Relaxed surfaces of CuAlSTe (I212121)

Miller indices refer to the conventional cell with roughly a = 5.7 Å, b = 5.7 Å, c = 11.4 Å. A slab's termination, or an adsorbate's site, needn't be the most stable one. Unless it was free, the lattice is the bulk crystal's, which may come from another functional.

A (101) slab (6 Al, 6 Cu, 6 S and 6 Te atoms), relaxed in r2SCAN with the first 10 atoms held:
24
Lattice="5.676 0 0 -2.838 6.2815 0 0 0 28.6489" pbc="T T F"
Cu -1.419 3.504 11.375
S 2.838 1.817 12.202
Al 4.257 0.105 12.839
Te -0.071 4.35 13.399
Al 1.419 2.312 13.96
S 0 0.601 14.597
Cu -1.419 5.195 15.424
Te 2.909 3.062 15.935
Cu 4.257 0.928 16.447
S 0 5.523 17.274
S 2.856 4.223 7.425
Te 2.726 0.512 7.959
Al 3.818 2.704 8.657
Al 1.354 4.875 8.907
S 0.108 3.06 9.704
Cu 1.72 1.38 10.168
Te 2.908 5.685 10.852
Al 1.369 3.794 17.878
Te -0.046 1.697 18.52
Al -1.252 6.01 19.172
S 2.93 4.225 19.528
Cu 3.671 2.104 20.078
Cu 1.448 5.366 20.591
Te 2.492 0.403 21.509

A (102) slab (12 Al, 12 Cu, 12 S and 12 Te atoms), relaxed in r2SCAN:
48
Lattice="5.676 0 0 0 15.9661 0 0 0 24.6234" pbc="T T F"
Te 2.769 5.006 6.936
Te 2.877 12.909 6.931
S 2.898 8.76 7.204
S 2.83 0.696 7.558
Cu 3.611 2.794 7.762
Al 3.678 10.635 7.897
Cu 4.05 6.957 7.957
Al 3.82 14.838 8.392
Cu 1.621 8.771 9.085
Al 1.623 5.061 9.204
Al 1.38 0.892 9.279
Te 5.634 3.013 9.297
Te 0.151 10.941 9.309
Cu 1.781 13.099 9.287
S 0.188 14.848 9.34
S 0.148 6.888 9.358
Cu 4.27 14.728 11.021
Al 4.341 6.729 11.1
S 2.893 4.946 11.198
S 2.974 12.757 11.313
Te 2.943 0.943 11.353
Te 2.841 8.877 11.374
Cu 4.37 3.12 11.534
Al 4.407 10.933 11.481
Cu 1.532 4.614 13.089
Al 1.569 12.767 13.143
Te 0.003 14.823 13.249
Te 0.105 6.791 13.27
S 0.136 10.943 13.311
S 0.055 2.788 13.426
Al 1.503 1.005 13.524
Cu 1.432 8.973 13.603
S 2.986 0.846 15.266
Te 2.796 4.721 15.326
Al 4.218 6.842 15.344
S 3.026 8.852 15.284
Cu 4.619 10.601 15.337
Te 2.989 12.759 15.314
Al 4.461 2.673 15.42
Cu 4.459 14.929 15.538
Al 0.982 8.862 16.232
Cu 1.212 0.777 16.666
Al 0.84 13.065 16.726
Cu 0.773 4.94 16.861
S 5.668 7.038 17.065
S 0.06 14.94 17.419
Te 5.607 2.728 17.687
Te 0.039 10.791 17.692

A (110) slab (6 Al, 6 Cu, 6 S and 6 Te atoms), relaxed in r2SCAN with the first 8 atoms held:
24
Lattice="6.8929 0 0 -2.2085 6.5295 0 0 0 24.4113" pbc="T T F"
Te 2.958 4.124 11.148
Te 0.558 0.777 11.249
Al 3.028 1.54 11.198
Cu -1.435 4.741 11.198
S 4.003 0.776 13.151
Cu 6.125 1.796 13.207
Al 1.662 4.997 13.207
S -0.482 4.132 13.263
Te 2.865 3.992 6.666
Te 0.538 0.813 7.045
Cu 2.738 1.803 7.876
Al 4.745 4.982 7.991
Cu 2.085 4.998 8.879
Al 6.245 1.769 9.137
S -0.482 4.052 9.208
S 4.124 0.828 9.317
Te 0.723 0.93 15.213
Al -1.546 4.885 15.161
Cu 3.352 1.475 15.304
Te 2.904 4.055 15.281
Al 5.73 1.908 16.629
Cu 1.277 5.35 16.761
S -0.644 4.073 17.055
S 3.974 0.893 17.411

A (011) slab (6 Al, 6 Cu, 6 S and 6 Te atoms), relaxed in r2SCAN with the first 10 atoms held:
24
Lattice="5.6887 0 0 2.8444 6.2787 0 0 0 29.002" pbc="T T F"
Cu 2.844 5.43 11.746
Te 4.267 1.251 12.193
Al 5.689 3.318 12.816
S 4.346 5.064 13.522
Al 2.844 0.53 14.228
Te 1.422 2.598 14.851
Cu 2.844 4.697 15.298
S 4.187 0.068 16.054
Cu 5.689 1.716 16.809
Te 4.267 3.816 17.256
Te 7.021 4.905 6.941
Al 5.119 0.5 8.322
S 4.268 2.537 8.513
Al 5.753 4.158 9.067
Te 4.303 6.259 9.778
Cu 2.791 2.139 10.265
S 7.024 3.796 10.989
Al 5.768 5.819 17.917
S 1.551 1.314 18.481
Al 2.853 3.036 19.313
Cu 5.495 1.358 19.851
Te 7.246 5.21 20.016
Cu 5.424 3.804 20.765
S 3.935 2.341 21.123
